Relaxed point defects in Cd3V2O8 (Pmc21)

Each is one defect in a periodic cell, named by the atoms that it adds and removes. Nearby atoms may have rearranged, and its site needn't be the most stable one. Unless it was free, the lattice is the bulk crystal's, which may come from another functional.

O in place of one V atom (Cd24O65V15, charge +1), loosely relaxed in r2SCAN:
104
Lattice="-6.904 0 9.8478 -6.904 0 -9.8478 -6.904 -10.7104 0" pbc="T T T"
V -7.168 -1.472 -8.12
O -10.364 -3.899 -7.917
O -13.928 -8.544 -7.666
O -8.635 -0.883 -7.644
O -6.06 -0.701 -7.075
Cd -12.011 -9.46 -6.704
Cd -8.741 -4.076 -6.407
O -8.923 -7.742 -5.3
O -10.373 -5.334 -5.291
O -11.787 -7.79 -5.214
Cd -13.773 -6.801 -5.18
O -11.657 -2.403 -5.065
O -8.793 -2.233 -5.092
O -6.929 -4.529 -4.991
Cd -6.717 -1.341 -4.974
O -14.131 -9.909 -4.722
V -10.348 -6.947 -4.734
V -10.271 -1.497 -4.572
V -13.904 -3.951 -3.306
V -6.726 -4.011 -3.278
V -13.87 -9.302 -3.092
O -3.359 -1.405 -3.078
O -13.773 -7.534 -2.959
O -10.251 -6.957 -3.008
O -6.701 -2.251 -2.884
O -10.251 -1.436 -2.828
O -5.335 -4.708 -2.719
O -12.468 -10.006 -2.55
O -12.781 -4.716 -2.302
O -7.95 -4.655 -2.322
O -15.044 -9.81 -1.905
Cd -15.641 -6.477 -1.891
Cd -8.425 -1.325 -1.658
Cd -11.924 -6.662 -1.641
Cd -4.99 -1.285 -1.565
Cd -8.632 -6.658 -1.532
Cd -11.988 -1.106 -1.497
O -10.315 -5.393 -0.44
O -3.418 -0.117 -0.369
O -11.776 -8.416 -0.273
O -4.874 -3.197 -0.349
O -11.718 -2.955 -0.315
Cd -13.723 -3.83 -0.225
O -8.856 -2.964 -0.237
O -8.888 -8.408 -0.147
O -14.569 -7.217 -0.133
O -6.867 -6.255 -0.079
Cd -6.911 -4.051 -0.116
Cd -6.9 -9.475 -0.009
Cd -13.734 -9.441 -0.019
O -13.568 -6.119 -0.002
O -13.824 -1.002 0.015
O -6.734 -0.953 -0.037
O -18.956 -8.105 0.074
V -3.42 -3.955 0.207
V -10.308 -3.816 0.208
V -10.347 -9.238 0.271
O -17.729 -9.115 0.415
O -18.319 -10.364 0.475
V -6.958 -6.818 1.647
O -17.308 -8.727 1.706
V -13.913 -6.834 1.737
V -7.078 -1.456 1.652
O -10.38 -3.845 1.921
O -10.438 -9.265 1.983
O -13.908 -3.214 2.036
O -7.008 -3.188 2.03
O -8.526 -0.73 2.041
O -13.891 -8.593 2.129
O -8.311 -6.081 2.268
O -12.564 -6.174 2.475
O -15.176 -6.078 2.472
O -5.719 -6.115 2.532
O -5.94 -0.774 2.712
Cd -15.621 -9.579 3.282
Cd -12.072 -4.167 3.317
Cd -8.74 -9.592 3.39
Cd -12.079 -9.527 3.418
Cd -8.714 -4.166 3.381
Cd -5.126 -4.117 3.359
O -17.311 -10.625 4.355
O -8.929 -7.637 4.543
O -10.392 -5.266 4.549
O -8.787 -2.23 4.549
O -10.4 -10.639 4.631
O -11.843 -7.681 4.58
O -11.663 -2.399 4.62
Cd -13.851 -6.756 4.786
O -6.863 -4.531 4.844
Cd -6.742 -1.372 4.842
O -13.868 -9.874 4.97
V -10.389 -6.889 5.069
V -10.271 -1.485 5.055
V -13.659 -9.31 6.659
O -10.413 -7.047 6.793
O -13.755 -7.559 6.937
O -6.877 -2.221 6.963
O -8.481 -4.485 7.077
O -12.217 -9.89 7.28
O -14.828 -9.993 7.66
Cd -11.992 -6.627 8.277
Cd -8.666 -1.273 8.285
O -10.265 -5.548 9.452
O -8.894 -3.122 9.523

O in place of one V atom (Cd24O65V15, charge +3), loosely relaxed in r2SCAN:
104
Lattice="-6.904 0 9.8478 -6.904 0 -9.8478 -6.904 -10.7104 0" pbc="T T T"
V -6.74 -1.463 -8.175
O -10.39 -3.924 -7.977
O -13.784 -8.638 -7.624
O -7.915 -0.794 -7.163
Cd -8.707 -4.142 -6.519
Cd -12.139 -9.682 -6.331
O -10.373 -5.309 -5.375
O -11.672 -7.8 -5.266
O -8.777 -7.667 -5.268
O -8.969 -2.398 -5.088
Cd -6.959 -1.476 -5.069
Cd -13.624 -6.749 -5.042
O -7.011 -4.508 -4.968
O -11.793 -2.369 -5.043
V -10.263 -6.905 -4.796
O -13.903 -9.975 -4.75
V -10.361 -1.526 -4.583
V -6.715 -3.996 -3.283
V -13.788 -9.334 -3.084
O -10.282 -6.879 -3.073
O -3.425 -1.583 -3.075
O -13.679 -7.568 -2.926
O -5.22 -4.607 -2.907
O -6.78 -2.247 -2.899
O -10.331 -1.401 -2.838
O -8.381 -9.93 -2.587
O -12.417 -9.998 -2.433
O -13.038 -4.755 -2.215
O -7.787 -4.732 -2.188
O -15.013 -9.821 -1.971
Cd -15.55 -6.479 -1.862
Cd -12.195 -1.398 -1.715
Cd -8.5 -1.293 -1.671
Cd -8.683 -6.73 -1.6
Cd -11.904 -6.625 -1.638
Cd -5.024 -1.324 -1.566
O -10.284 -5.398 -0.503
O -4.894 -3.255 -0.414
O -11.634 -8.403 -0.268
O -11.787 -3.003 -0.291
O -3.423 -0.174 -0.334
O -8.749 -8.503 -0.194
O -14.429 -7.267 -0.161
O -8.934 -2.917 -0.239
Cd -13.781 -3.955 -0.13
Cd -6.961 -3.931 -0.145
Cd -13.576 -9.463 -0.049
Cd -6.738 -9.466 0.013
O -5.939 -7.231 0.005
O -7.024 -6.233 0.02
O -13.888 -0.971 -0.036
O -6.788 -0.965 -0.041
O -18.023 -9.181 0.075
O -13.43 -6.205 0.124
V -3.439 -4.01 0.149
V -10.344 -3.839 0.195
V -10.243 -9.278 0.263
O -17.316 -8.396 0.819
V -7.128 -1.436 1.657
V -14.022 -6.907 1.79
V -6.978 -6.904 1.793
O -10.389 -3.961 1.899
O -10.326 -9.316 1.976
O -13.718 -3.209 2.039
O -7.052 -3.183 2.024
O -17.322 -8.653 2.099
O -13.948 -8.665 2.132
O -8.543 -0.68 2.115
O -15.409 -6.155 2.239
O -12.22 -0.742 2.163
O -8.412 -6.264 2.31
O -12.814 -6.194 2.738
O -5.812 -6.083 2.661
O -5.941 -0.788 2.675
Cd -8.705 -4.258 3.339
Cd -5.13 -4.047 3.345
Cd -12.03 -9.563 3.368
Cd -12.02 -4.208 3.382
Cd -15.532 -9.615 3.498
Cd -8.693 -9.558 3.451
O -17.248 -10.63 4.501
O -11.82 -2.314 4.55
O -8.904 -2.33 4.512
O -10.361 -10.678 4.587
O -11.687 -7.784 4.596
O -8.75 -7.659 4.596
O -10.349 -5.344 4.55
Cd -13.665 -6.751 4.842
Cd -6.891 -1.425 4.77
O -6.887 -4.514 4.856
O -13.717 -9.919 5.009
V -10.257 -6.963 5.07
V -10.35 -1.552 5.067
V -7.185 -3.976 6.535
V -13.852 -9.341 6.698
O -10.268 -7.172 6.796
O -8.689 -4.527 6.937
O -7.064 -2.231 6.919
O -13.782 -7.576 6.96
O -12.668 -9.977 7.773
Cd -11.907 -6.527 7.993
Cd -8.727 -1.24 8.288
O -10.288 -5.622 9.405
O -8.911 -3.188 9.475

O in place of one V atom (Cd24O65V15, charge -1), loosely relaxed in r2SCAN:
104
Lattice="-6.904 0 9.8478 -6.904 0 -9.8478 -6.904 -10.7104 0" pbc="T T T"
V -6.857 -1.413 -8.268
O -10.305 -3.853 -7.837
O -8.147 -0.736 -7.461
Cd -11.978 -9.471 -6.572
Cd -11.995 -4.211 -6.355
Cd -8.612 -4.002 -6.44
O -13.753 -9.736 -5.302
O -11.745 -7.545 -5.323
O -10.251 -5.188 -5.205
O -8.891 -2.214 -5.166
O -8.916 -7.682 -5.082
O -6.827 -4.413 -4.95
Cd -6.957 -1.111 -4.937
V -10.348 -6.804 -4.651
V -10.361 -1.437 -4.674
Cd -13.814 -7.493 -4.633
V -14.001 -3.978 -3.252
V -6.975 -3.909 -3.238
O -3.596 -1.485 -2.978
O -14.012 -9.472 -2.903
O -6.994 -7.597 -2.872
O -10.452 -6.863 -2.936
O -10.346 -1.474 -2.944
O -6.972 -2.152 -2.85
O -8.426 -10.025 -2.698
O -8.35 -4.629 -2.648
O -15.166 -9.962 -2.501
O -13.874 -7.34 -2.509
O -5.728 -4.598 -2.351
O -12.943 -9.915 -2.192
O -12.813 -4.58 -2.181
Cd -8.736 -6.593 -1.553
Cd -12.075 -1.321 -1.598
Cd -12.079 -6.555 -1.461
Cd -15.643 -6.518 -1.498
Cd -8.699 -1.342 -1.464
Cd -5.206 -1.306 -1.515
O -10.341 -0.163 -0.362
O -3.525 -0.15 -0.385
O -15.756 -8.504 -0.341
O -8.869 -8.516 -0.344
O -18.623 -8.428 -0.278
O -10.368 -5.502 -0.285
Cd -6.823 -9.405 -0.164
O -11.751 -8.404 -0.247
O -6.934 -6.26 -0.165
O -8.783 -3.188 -0.242
O -4.846 -3.054 -0.197
O -11.665 -3.016 -0.206
O -13.873 -0.938 -0.165
Cd -13.707 -3.974 -0.117
Cd -13.75 -9.329 -0.014
Cd -6.783 -4.068 0.029
O -6.941 -0.887 -0.006
O -13.917 -6.173 0.106
V -17.201 -9.269 0.22
V -10.326 -9.259 0.217
V -10.271 -3.899 0.308
V -3.409 -3.894 0.297
V -6.858 -6.734 1.586
V -6.779 -1.396 1.719
V -13.679 -6.7 1.777
O -17.147 -9.19 1.938
O -10.31 -9.205 1.932
O -6.841 -8.472 1.917
O -10.241 -3.823 2.017
O -13.739 -3.151 2.021
O -13.713 -8.465 2.095
O -6.794 -3.117 2.141
O -5.509 -5.983 2.206
O -12.39 -0.681 2.158
O -12.258 -6.025 2.308
O -8.189 -6.047 2.313
O -5.398 -0.683 2.304
O -8.02 -0.699 2.622
O -14.88 -6.04 2.764
Cd -8.632 -9.44 3.293
Cd -15.53 -9.417 3.417
Cd -11.976 -9.445 3.404
Cd -12.001 -4.036 3.367
Cd -8.641 -4.266 3.523
O -17.223 -10.57 4.562
O -10.341 -10.542 4.612
O -11.887 -7.582 4.648
O -9.014 -7.58 4.568
O -11.906 -2.157 4.587
O -4.897 -2.237 4.647
O -10.448 -5.179 4.665
O -9.015 -2.345 4.668
Cd -6.98 -1.409 4.754
O -13.738 -9.878 4.878
Cd -13.872 -6.634 4.881
O -6.855 -4.535 4.932
V -10.422 -1.457 5.141
V -10.425 -6.807 5.178
V -13.932 -9.338 6.58
O -10.407 -6.931 6.894
O -7.023 -2.208 6.901
O -8.545 -4.559 7.147
O -12.713 -10.019 7.529
Cd -8.762 -1.282 8.247
Cd -12.065 -6.628 8.28
O -10.38 -5.5 9.558
O -8.87 -3.124 9.581

O in place of one V atom (Cd24O65V15, charge -3), loosely relaxed in r2SCAN:
104
Lattice="-6.904 0 9.8478 -6.904 0 -9.8478 -6.904 -10.7104 0" pbc="T T T"
V -6.902 -1.393 -8.276
O -10.276 -3.821 -7.827
O -8.263 -0.66 -7.678
Cd -12.016 -9.418 -6.529
Cd -11.994 -4.186 -6.394
Cd -8.62 -3.975 -6.37
O -13.817 -9.747 -5.435
O -11.841 -7.536 -5.181
O -10.3 -5.19 -5.207
O -8.828 -2.117 -5.199
O -8.975 -7.694 -5.079
O -6.829 -4.442 -4.937
V -10.324 -1.394 -4.7
V -10.404 -6.807 -4.628
Cd -6.901 -1.034 -4.61
Cd -13.857 -8.029 -4.138
V -13.963 -3.864 -3.279
V -6.927 -4.054 -3.184
O -15.028 -10.558 -2.95
O -12.592 -10.555 -2.974
O -3.488 -1.558 -2.99
O -10.366 -1.524 -2.978
O -6.975 -7.619 -2.879
O -10.439 -6.84 -2.907
O -6.933 -2.402 -2.669
O -8.367 -10.018 -2.619
O -13.806 -9.851 -2.564
O -8.317 -4.775 -2.602
O -5.641 -4.758 -2.364
O -13.843 -7.333 -2.162
O -12.767 -4.459 -2.221
Cd -12.041 -1.308 -1.62
Cd -8.732 -6.661 -1.518
Cd -15.639 -6.386 -1.497
Cd -5.122 -1.281 -1.454
Cd -12.035 -6.437 -1.428
Cd -8.7 -1.299 -1.433
Cd -13.82 -9.024 -0.409
O -15.923 -8.458 -0.376
O -11.697 -8.476 -0.392
O -18.734 -8.502 -0.265
O -8.863 -8.529 -0.322
O -10.375 -0.193 -0.298
O -3.42 -0.209 -0.292
O -10.36 -5.483 -0.23
O -8.799 -3.144 -0.217
O -4.832 -3.066 -0.203
O -11.648 -2.996 -0.181
O -13.824 -1.001 -0.214
Cd -6.886 -9.48 -0.112
O -6.941 -6.239 -0.148
Cd -13.684 -3.904 -0.113
Cd -6.793 -4.043 -0.035
O -6.891 -0.694 -0.043
V -17.277 -9.282 0.245
V -10.322 -9.288 0.219
O -13.938 -6.057 0.188
V -3.4 -3.895 0.31
V -10.266 -3.872 0.353
V -6.895 -6.69 1.608
V -6.846 -1.287 1.645
V -13.726 -6.659 1.819
O -10.366 -9.118 1.933
O -6.893 -8.414 1.881
O -17.22 -9.131 1.965
O -13.754 -8.425 1.988
O -6.819 -3.021 2.021
O -10.277 -3.782 2.058
O -13.77 -3.118 2.055
O -12.466 -0.608 2.145
O -5.522 -5.952 2.212
O -8.242 -5.981 2.292
O -12.303 -6.012 2.403
O -5.52 -0.617 2.409
O -8.163 -0.65 2.471
O -14.945 -6.036 2.816
Cd -8.683 -9.423 3.285
Cd -15.562 -9.397 3.384
Cd -12.028 -9.366 3.38
Cd -12.023 -4.008 3.426
Cd -8.659 -4.245 3.548
O -17.223 -10.531 4.588
O -10.394 -10.49 4.61
O -8.987 -2.276 4.586
O -4.821 -2.229 4.574
O -11.892 -2.127 4.611
Cd -6.913 -1.421 4.629
O -11.884 -7.582 4.697
O -8.985 -7.57 4.658
O -10.428 -5.175 4.678
O -13.796 -9.871 4.842
Cd -13.903 -6.662 4.881
O -6.836 -4.281 4.879
V -10.397 -1.431 5.138
V -10.404 -6.805 5.21
V -13.903 -9.351 6.564
O -10.387 -6.906 6.929
O -6.993 -2.101 6.854
O -8.512 -4.467 7.101
O -12.628 -10.021 7.426
Cd -8.719 -1.301 8.235
Cd -12.059 -6.726 8.319
O -10.377 -5.51 9.607
O -8.866 -3.135 9.578

O in place of one V atom (Cd24O65V15, charge -5), loosely relaxed in r2SCAN:
104
Lattice="-6.904 0 9.8478 -6.904 0 -9.8478 -6.904 -10.7104 0" pbc="T T T"
V -6.875 -1.377 -8.265
O -10.269 -3.781 -7.846
O -8.244 -0.655 -7.678
Cd -11.98 -9.35 -6.61
Cd -11.937 -4.149 -6.358
Cd -8.615 -3.911 -6.358
O -13.748 -9.842 -5.565
O -11.779 -7.568 -5.173
O -10.273 -5.202 -5.194
O -8.79 -2.126 -5.151
O -8.933 -7.69 -5.074
O -6.809 -4.453 -4.954
V -10.372 -6.817 -4.605
V -10.213 -1.355 -4.568
Cd -6.614 -0.885 -4.334
Cd -13.839 -8.403 -4.037
O -8.592 -0.291 -3.449
V -6.898 -4.067 -3.203
V -13.923 -3.869 -3.228
O -3.401 -1.595 -2.992
O -15.591 -9.622 -2.891
O -6.982 -7.598 -2.895
O -10.414 -6.844 -2.879
O -10.547 -1.838 -2.909
O -12.659 -10.286 -2.733
O -8.458 -9.962 -2.623
O -8.291 -4.77 -2.604
O -6.862 -2.436 -2.631
O -5.604 -4.791 -2.413
O -13.802 -7.297 -2.288
O -12.748 -4.489 -2.159
Cd -8.738 -1.355 -1.552
Cd -8.712 -6.632 -1.489
Cd -15.588 -6.437 -1.486
Cd -12.04 -1.275 -1.528
Cd -5.051 -1.13 -1.482
Cd -12.029 -6.532 -1.382
Cd -13.9 -9.334 -1.222
O -18.61 -8.466 -0.279
O -11.759 -8.542 -0.297
O -8.868 -8.482 -0.285
O -4.763 -3.011 -0.279
O -10.282 -0.165 -0.325
O -15.739 -8.446 -0.249
O -6.888 -6.169 -0.15
O -10.376 -5.507 -0.199
O -8.813 -3.179 -0.244
O -13.82 -0.955 -0.192
O -3.358 -0.192 -0.229
Cd -6.838 -9.415 -0.103
Cd -13.656 -3.97 -0.056
Cd -6.741 -3.943 -0.101
O -11.654 -3 -0.107
O -6.969 -0.853 -0.104
V -17.151 -9.256 0.236
O -13.901 -6.127 0.158
V -10.328 -9.263 0.274
V -3.366 -3.864 0.292
V -10.262 -3.889 0.37
V -6.858 -6.638 1.603
V -6.972 -1.297 1.613
V -13.77 -6.657 1.837
O -6.818 -8.362 1.852
O -17.166 -9.118 1.959
O -10.348 -9.103 1.991
O -6.868 -3.029 2.02
O -10.23 -3.783 2.076
O -13.737 -3.1 2.07
O -12.423 -0.588 2.11
O -5.499 -5.897 2.237
O -13.788 -8.341 2.311
O -8.224 -5.964 2.28
O -8.339 -0.669 2.339
O -12.366 -5.958 2.427
O -5.686 -0.574 2.423
O -15.015 -5.937 2.727
Cd -8.756 -9.544 3.43
Cd -15.532 -9.442 3.408
Cd -12.039 -9.363 3.41
Cd -11.984 -3.992 3.443
Cd -8.587 -4.22 3.551
O -4.675 -2.203 4.526
O -17.19 -10.515 4.616
O -10.5 -10.476 4.65
O -8.977 -7.574 4.61
O -8.868 -2.217 4.57
O -11.793 -2.13 4.621
O -11.847 -7.551 4.718
O -10.362 -5.154 4.663
Cd -6.74 -1.466 4.657
Cd -13.873 -6.679 4.806
O -13.795 -9.924 4.917
O -6.779 -4.217 4.912
V -10.3 -1.422 5.142
V -10.351 -6.791 5.206
V -13.958 -9.338 6.599
O -10.326 -6.878 6.93
O -6.974 -2.112 6.91
O -8.481 -4.475 7.122
O -12.734 -9.994 7.558
Cd -12.021 -6.731 8.294
Cd -8.685 -1.268 8.269
O -10.34 -5.483 9.596
O -8.806 -3.129 9.593

O in place of one V atom (Cd24O65V15, charge +2, atomic moments summing to 0.9 μB), loosely relaxed in r2SCAN:
104
Lattice="-6.904 0 9.8478 -6.904 0 -9.8478 -6.904 -10.7104 0" pbc="T T T"
V -7.162 -1.476 -8.129
O -10.4 -3.927 -7.985
O -13.887 -8.606 -7.634
O -8.629 -0.903 -7.645
O -6.047 -0.722 -7.086
Cd -11.953 -9.521 -6.677
Cd -8.754 -4.101 -6.455
O -10.389 -5.313 -5.366
O -11.683 -7.818 -5.271
O -8.805 -7.676 -5.267
Cd -13.649 -6.794 -5.079
O -11.661 -2.396 -5.077
O -8.808 -2.247 -5.11
O -7 -4.497 -4.963
Cd -6.724 -1.38 -4.987
V -10.288 -6.917 -4.787
O -14.106 -9.945 -4.708
V -10.271 -1.494 -4.595
V -6.707 -4.01 -3.275
V -13.839 -9.328 -3.086
O -10.294 -6.879 -3.064
O -3.34 -1.483 -3.081
O -13.712 -7.557 -2.946
O -5.256 -4.698 -2.86
O -6.711 -2.26 -2.877
O -10.272 -1.398 -2.846
O -12.437 -10.032 -2.551
O -8.31 -9.927 -2.542
O -13.137 -4.806 -2.182
O -7.839 -4.693 -2.216
O -15.006 -9.809 -1.886
Cd -15.492 -6.362 -1.876
Cd -8.445 -1.297 -1.664
Cd -8.68 -6.707 -1.606
Cd -11.924 -6.629 -1.644
Cd -12.093 -1.289 -1.631
Cd -4.976 -1.287 -1.583
O -10.284 -5.401 -0.49
O -4.857 -3.229 -0.437
O -3.402 -0.152 -0.36
O -11.687 -8.432 -0.334
O -11.738 -3.006 -0.335
O -8.785 -8.467 -0.207
Cd -6.907 -3.934 -0.162
O -8.891 -2.931 -0.238
O -14.413 -7.177 -0.142
Cd -13.736 -3.904 -0.116
Cd -6.768 -9.463 -0.027
Cd -13.653 -9.439 -0.025
O -5.923 -7.293 -0.004
O -6.97 -6.23 -0.042
O -13.81 -0.979 0.007
O -6.732 -0.97 -0.036
V -3.414 -3.988 0.145
V -10.275 -9.253 0.233
O -13.379 -6.155 0.177
V -10.314 -3.836 0.191
O -17.339 -9.113 0.646
O -18.335 -10.029 0.673
V -7.014 -6.885 1.741
V -7.087 -1.446 1.653
V -14.008 -6.877 1.81
O -10.383 -9.246 1.943
O -17.123 -8.591 1.882
O -10.408 -3.911 1.9
O -7.019 -3.196 2.013
O -13.918 -8.641 2.133
O -13.913 -3.221 2.058
O -8.517 -0.702 2.061
O -8.441 -6.175 2.19
O -15.365 -6.106 2.299
O -5.853 -6.099 2.653
O -5.928 -0.781 2.698
O -12.775 -6.191 2.756
Cd -8.708 -4.227 3.34
Cd -5.142 -4.077 3.335
Cd -15.544 -9.605 3.429
Cd -8.711 -9.629 3.394
Cd -12.033 -9.524 3.368
Cd -12.055 -4.191 3.354
O -17.269 -10.662 4.387
O -8.793 -7.639 4.482
O -10.349 -5.323 4.534
O -8.777 -2.289 4.526
O -10.386 -10.638 4.606
O -11.707 -7.763 4.643
O -11.666 -2.42 4.612
Cd -13.698 -6.736 4.838
Cd -6.753 -1.398 4.804
O -6.874 -4.527 4.873
O -13.714 -9.892 5.001
V -10.254 -6.943 5.053
V -10.252 -1.539 5.061
V -7.187 -3.941 6.533
V -13.813 -9.312 6.687
O -10.178 -7.147 6.783
O -8.733 -4.385 6.899
O -6.946 -2.213 6.939
O -13.78 -7.55 6.953
O -12.587 -9.908 7.733
Cd -11.839 -6.618 8.013
Cd -8.662 -1.23 8.301
O -10.249 -5.589 9.382
O -8.882 -3.15 9.492

O in place of one V atom (Cd24O65V15, charge -2, atomic moments summing to 0.9 μB), loosely relaxed in r2SCAN:
104
Lattice="-6.904 0 9.8478 -6.904 0 -9.8478 -6.904 -10.7104 0" pbc="T T T"
V -6.875 -1.416 -8.272
O -10.267 -3.861 -7.832
O -8.191 -0.724 -7.531
Cd -12.021 -9.415 -6.57
Cd -11.997 -4.187 -6.391
Cd -8.609 -4.055 -6.408
O -13.803 -9.798 -5.393
O -11.853 -7.547 -5.219
O -10.298 -5.211 -5.228
O -8.899 -2.217 -5.212
O -8.988 -7.711 -5.086
Cd -6.95 -1.188 -5.022
O -6.809 -4.444 -4.918
V -10.359 -1.421 -4.705
V -10.411 -6.82 -4.639
Cd -13.848 -7.933 -4.227
V -13.973 -3.895 -3.271
V -7.002 -3.949 -3.204
O -13.805 -10.32 -3.006
O -10.346 -1.49 -2.975
O -3.579 -1.527 -2.982
O -7.001 -7.592 -2.875
O -10.452 -6.845 -2.922
O -6.99 -2.221 -2.839
O -8.414 -10.018 -2.69
O -8.418 -4.643 -2.677
O -14.958 -10.072 -2.317
O -12.678 -10.026 -2.29
O -13.854 -7.467 -2.198
O -5.79 -4.627 -2.244
O -12.772 -4.502 -2.222
Cd -12.057 -1.293 -1.617
Cd -8.742 -6.578 -1.545
Cd -12.067 -6.477 -1.454
Cd -15.63 -6.433 -1.517
Cd -5.149 -1.317 -1.455
Cd -8.731 -1.358 -1.438
Cd -13.827 -9.07 -0.423
O -8.867 -8.486 -0.351
O -10.354 -0.132 -0.381
O -3.463 -0.145 -0.353
O -15.921 -8.374 -0.296
O -11.701 -8.383 -0.291
O -10.373 -5.482 -0.256
Cd -6.881 -9.429 -0.16
O -18.727 -8.433 -0.247
O -8.764 -3.196 -0.226
O -11.631 -2.98 -0.198
O -4.809 -3.041 -0.168
O -13.847 -0.955 -0.181
O -6.964 -6.25 -0.149
Cd -13.667 -3.917 -0.127
Cd -6.748 -4.062 0.032
O -6.927 -0.806 -0.038
V -17.278 -9.24 0.235
V -10.319 -9.238 0.218
O -13.942 -6.074 0.159
V -10.257 -3.882 0.333
V -3.378 -3.888 0.305
V -6.892 -6.711 1.601
V -6.747 -1.318 1.665
V -13.675 -6.706 1.778
O -10.323 -9.122 1.937
O -6.884 -8.444 1.9
O -17.209 -9.179 1.96
O -13.729 -8.472 1.955
O -10.248 -3.796 2.04
O -13.742 -3.149 2.047
O -6.757 -3.047 2.077
O -5.521 -5.961 2.188
O -12.431 -0.67 2.185
O -12.235 -6.072 2.317
O -8.225 -6.008 2.311
O -5.35 -0.643 2.258
O -7.984 -0.659 2.617
O -14.859 -6.086 2.83
Cd -12.013 -9.407 3.348
Cd -8.654 -9.397 3.263
Cd -15.544 -9.398 3.367
Cd -12.007 -4.082 3.382
Cd -8.645 -4.255 3.542
O -17.253 -10.566 4.567
O -10.352 -10.524 4.593
O -9.02 -2.314 4.635
O -11.899 -2.187 4.582
O -4.892 -2.206 4.604
O -11.872 -7.595 4.668
O -8.971 -7.575 4.662
O -10.433 -5.188 4.664
Cd -6.979 -1.396 4.696
O -13.758 -9.842 4.852
Cd -13.899 -6.673 4.886
O -6.843 -4.344 4.897
V -10.429 -1.454 5.136
V -10.41 -6.813 5.202
V -13.929 -9.33 6.566
O -10.423 -6.893 6.921
O -7.021 -2.132 6.889
O -8.513 -4.515 7.108
O -12.693 -10.005 7.49
Cd -8.753 -1.273 8.239
Cd -12.075 -6.647 8.315
O -10.381 -5.484 9.559
O -8.844 -3.118 9.576

O in place of one V atom (Cd24O65V15, charge -4, atomic moments summing to 0.9 μB), loosely relaxed in r2SCAN:
104
Lattice="-6.904 0 9.8478 -6.904 0 -9.8478 -6.904 -10.7104 0" pbc="T T T"
V -6.869 -1.37 -8.267
O -10.281 -3.777 -7.838
O -8.219 -0.616 -7.677
Cd -11.99 -9.408 -6.612
Cd -11.96 -4.212 -6.383
Cd -8.612 -3.899 -6.361
O -13.773 -9.857 -5.507
O -11.767 -7.572 -5.231
O -10.267 -5.2 -5.201
O -8.737 -2.058 -5.162
O -8.918 -7.683 -5.073
O -6.816 -4.458 -4.937
V -10.362 -6.817 -4.625
V -10.246 -1.39 -4.647
Cd -6.711 -0.936 -4.369
Cd -13.635 -8.353 -4.039
V -6.947 -4.061 -3.195
V -13.915 -3.88 -3.235
O -8.708 -0.049 -3.237
O -15.689 -9.445 -2.982
O -3.433 -1.569 -2.987
O -6.96 -7.613 -2.899
O -10.445 -6.866 -2.904
O -10.446 -1.773 -2.947
O -12.852 -10.305 -2.711
O -6.958 -2.404 -2.662
O -8.417 -9.983 -2.621
O -8.342 -4.783 -2.638
O -13.806 -7.328 -2.263
O -5.667 -4.748 -2.349
O -12.737 -4.49 -2.165
Cd -12.021 -1.307 -1.569
Cd -8.721 -6.654 -1.521
Cd -15.589 -6.414 -1.472
Cd -8.716 -1.406 -1.454
Cd -5.087 -1.121 -1.503
Cd -12.028 -6.5 -1.37
Cd -13.831 -9.272 -1.071
O -10.288 -0.157 -0.358
O -18.608 -8.458 -0.281
O -11.746 -8.525 -0.318
O -8.857 -8.501 -0.299
O -15.739 -8.449 -0.263
O -4.771 -2.984 -0.263
O -3.374 -0.192 -0.252
O -6.906 -6.226 -0.166
O -10.359 -5.534 -0.187
O -8.765 -3.24 -0.214
O -13.798 -0.972 -0.199
Cd -6.823 -9.429 -0.129
Cd -13.647 -3.94 -0.054
O -11.614 -3.014 -0.138
O -6.957 -0.819 -0.064
Cd -6.696 -4.011 -0.032
V -17.157 -9.256 0.232
O -13.896 -6.103 0.158
V -10.32 -9.269 0.255
V -3.374 -3.844 0.296
V -10.242 -3.918 0.377
V -6.874 -6.679 1.586
V -6.964 -1.307 1.645
V -13.775 -6.649 1.838
O -6.849 -8.405 1.871
O -17.166 -9.137 1.95
O -10.352 -9.104 1.97
O -10.236 -3.801 2.079
O -13.747 -3.091 2.076
O -6.865 -3.041 2.057
O -12.402 -0.612 2.121
O -5.501 -5.935 2.189
O -13.793 -8.347 2.273
O -8.224 -5.972 2.261
O -12.374 -5.963 2.446
O -8.332 -0.682 2.367
O -5.684 -0.595 2.472
O -15.02 -5.938 2.731
Cd -15.532 -9.44 3.408
Cd -12.036 -9.357 3.391
Cd -8.714 -9.445 3.369
Cd -11.987 -3.993 3.451
Cd -8.593 -4.238 3.554
O -4.68 -2.258 4.514
O -17.209 -10.518 4.609
O -10.473 -10.504 4.612
O -8.919 -7.528 4.623
O -8.895 -2.235 4.585
O -11.821 -2.126 4.63
Cd -6.767 -1.471 4.643
O -11.809 -7.569 4.715
O -10.368 -5.151 4.678
Cd -13.841 -6.685 4.802
O -13.778 -9.928 4.903
O -6.781 -4.267 4.912
V -10.322 -1.426 5.144
V -10.324 -6.789 5.211
V -13.923 -9.353 6.592
O -10.316 -6.879 6.938
O -6.948 -2.117 6.885
O -8.47 -4.47 7.134
O -12.688 -10.013 7.537
Cd -12.02 -6.712 8.286
Cd -8.682 -1.282 8.258
O -10.363 -5.459 9.59
O -8.808 -3.12 9.596
